Relaxed structures: R-3m CdCl2(0001) on Fd-3m Si(111)

1 cell of CdCl2(0001) on 1 of Si(111), with [2-1-10] along [10-1]; the film is strained by +0.0% and +0.0% in the plane and +0.3% along its normal. The learned potential PET-MAD placed the film on the substrate, for up to three pairs of terminations. DFT then relaxed up to 6 Å on each side of the interface, with the rest of the substrate held and the rest of the film rigid, and the same atoms of each slab alone.

The interface (4 Cd, 8 Cl, 1 H and 16 Si atoms), relaxed in r2SCAN+rVV10:
29
Lattice="3.8403 0 0 -1.9202 3.3258 0 0 0 60.48" pbc="T T F"
H 0.012 0.006 6.554
Si 0.009 0.004 8.048
Si 1.928 1.111 8.804
Si 1.929 1.112 11.153
Si 0.01 2.22 11.932
Si 0 2.217 14.279
Si 0 0 15.063
Si 0 0 17.415
Si 1.92 1.109 18.198
Si 1.92 1.109 20.55
Si 0 2.217 21.334
Si 0 2.217 23.686
Si 0 0 24.47
Si -1.905 3.32 26.833
Si 1.934 1.104 27.608
Si 1.911 1.117 29.98
Si -0.012 2.228 30.605
Cl 3.808 0.015 33.56
Cd -0.031 2.231 34.995
Cl 1.89 1.122 36.428
Cl -0.016 2.223 39.399
Cd 1.904 1.114 40.839
Cl 3.824 0.006 42.28
Cl 1.904 1.114 45.207
Cd 3.824 0.006 46.647
Cl -0.016 2.223 48.088
Cl 3.823 0.004 51.049
Cd -0.017 2.221 52.485
Cl 1.904 1.111 53.928

The strained slab of R-3m CdCl2(0001) alone (4 Cd and 8 Cl atoms), relaxed in r2SCAN+rVV10:
12
Lattice="3.8403 0 0 -1.9202 3.3258 0 0 0 33.6" pbc="T T F"
Cl 3.821 0.006 6.617
Cd -0.019 2.225 8.059
Cl 1.901 1.116 9.495
Cl -0.018 2.224 12.454
Cd 1.902 1.115 13.895
Cl 3.822 0.006 15.335
Cl 1.902 1.115 18.262
Cd 3.822 0.006 19.703
Cl -0.018 2.224 21.143
Cl 3.821 0.004 24.105
Cd -0.018 2.222 25.54
Cl 1.902 1.112 26.983
